Relaxed structures: bilayer CuAlP2Se6

The layers stand free in vacuum.

One layer alone (1 Al, 1 Cu, 2 P and 6 Se atoms), relaxed in r2SCAN+rVV10:
10
Lattice="6.3008 0 0 -3.1504 5.4567 0 0 0 25.92" pbc="T T F"
Se 4.181 0.22 14.623
Se 1.25 1.726 14.623
Se 4.02 3.511 14.623
Cu 0 3.638 15.131
P 0 0 15.255
Al 3.15 1.819 16.48
P 0 0 17.462
Se 2.122 0.095 17.998
Se 5.157 1.79 17.998
Se 2.172 3.571 17.998
